Relaxed structures from a DFT study of a free-standing (100) film of 6 cation layers cut from polar orthorhombic (Pca21) ZrO2; polar axis c, with 1 × (O replaced by NH) on each face per 26 Å² cell

They can include metastable forms, forms that only their symmetry keeps from distorting, and reference structures, such as a clean host or a free molecule. Many lattices were held, and may come from another functional. Learned potentials proposed many of the starting structures, and made any amorphous part.

A film (2 H, 2 N, 22 O and 12 Zr atoms), relaxed in r2SCAN+rVV10:
38
Lattice="5.0622 0 0 0 5.0847 0 0 0 31.5" pbc="T T F"
H 2.43 2.551 6.988
N 2.443 2.601 8.007
O 5.022 0.143 8.21
Zr 1.222 3.928 9.09
Zr 3.746 1.361 9.169
O 4.896 2.811 9.962
O 2.477 0.051 10.155
O 2.453 2.589 10.682
O 4.95 0.284 10.92
Zr 3.765 3.83 11.65
Zr 1.345 1.307 11.881
O 0.279 2.957 12.576
O 2.695 0.043 12.88
O 2.699 2.584 13.295
O 0.285 0.445 13.629
Zr 1.354 3.834 14.285
Zr 3.757 1.297 14.559
O 4.808 3.012 15.206
O 2.407 0.037 15.563
O 2.407 2.579 15.936
O 4.809 0.469 16.293
Zr 3.757 3.84 16.939
Zr 1.354 1.292 17.215
O 0.285 2.988 17.87
O 2.699 0.042 18.204
O 2.695 2.585 18.619
O 0.28 0.415 18.924
Zr 1.345 3.85 19.618
Zr 3.766 1.288 19.849
O 4.95 2.828 20.579
O 2.454 0.047 20.818
O 2.477 2.593 21.344
O 4.896 0.269 21.538
Zr 3.746 3.904 22.331
Zr 1.223 1.386 22.41
O 5.023 2.687 23.29
N 2.444 0.059 23.493
H 2.432 0.009 24.512

A film (2 H, 2 N, 22 O and 12 Zr atoms), relaxed in r2SCAN+rVV10:
38
Lattice="5.0622 0 0 0 5.0847 0 0 0 31.5" pbc="T T F"
H 2.414 2.557 7.02
N 2.426 2.602 8.04
O 5.001 0.134 8.23
Zr 1.198 3.928 9.123
Zr 3.729 1.357 9.192
O 4.89 2.788 10.004
O 2.464 0.049 10.174
O 2.44 2.588 10.717
O 4.946 0.257 10.932
Zr 3.746 3.83 11.685
Zr 1.316 1.308 11.899
O 0.238 2.931 12.625
O 2.663 0.047 12.892
O 2.668 2.589 13.336
O 0.243 0.416 13.636
Zr 1.327 3.838 14.321
Zr 3.743 1.303 14.58
O 4.812 2.979 15.267
O 2.397 0.047 15.568
O 2.392 2.591 15.981
O 4.81 0.435 16.298
Zr 3.736 3.849 16.98
Zr 1.323 1.301 17.232
O 0.215 2.941 17.957
O 2.661 0.057 18.197
O 2.652 2.602 18.662
O 0.236 0.387 18.932
Zr 1.315 3.86 19.666
Zr 3.773 1.329 19.861
O 4.949 2.829 20.685
O 2.464 0.07 20.779
O 2.47 2.613 21.387
O 4.914 0.277 21.56
Zr 1.271 1.35 22.449
Zr 3.72 3.949 22.363
O 2.486 0.092 23.403
N 5.058 2.722 23.461
H 0.018 2.797 24.48
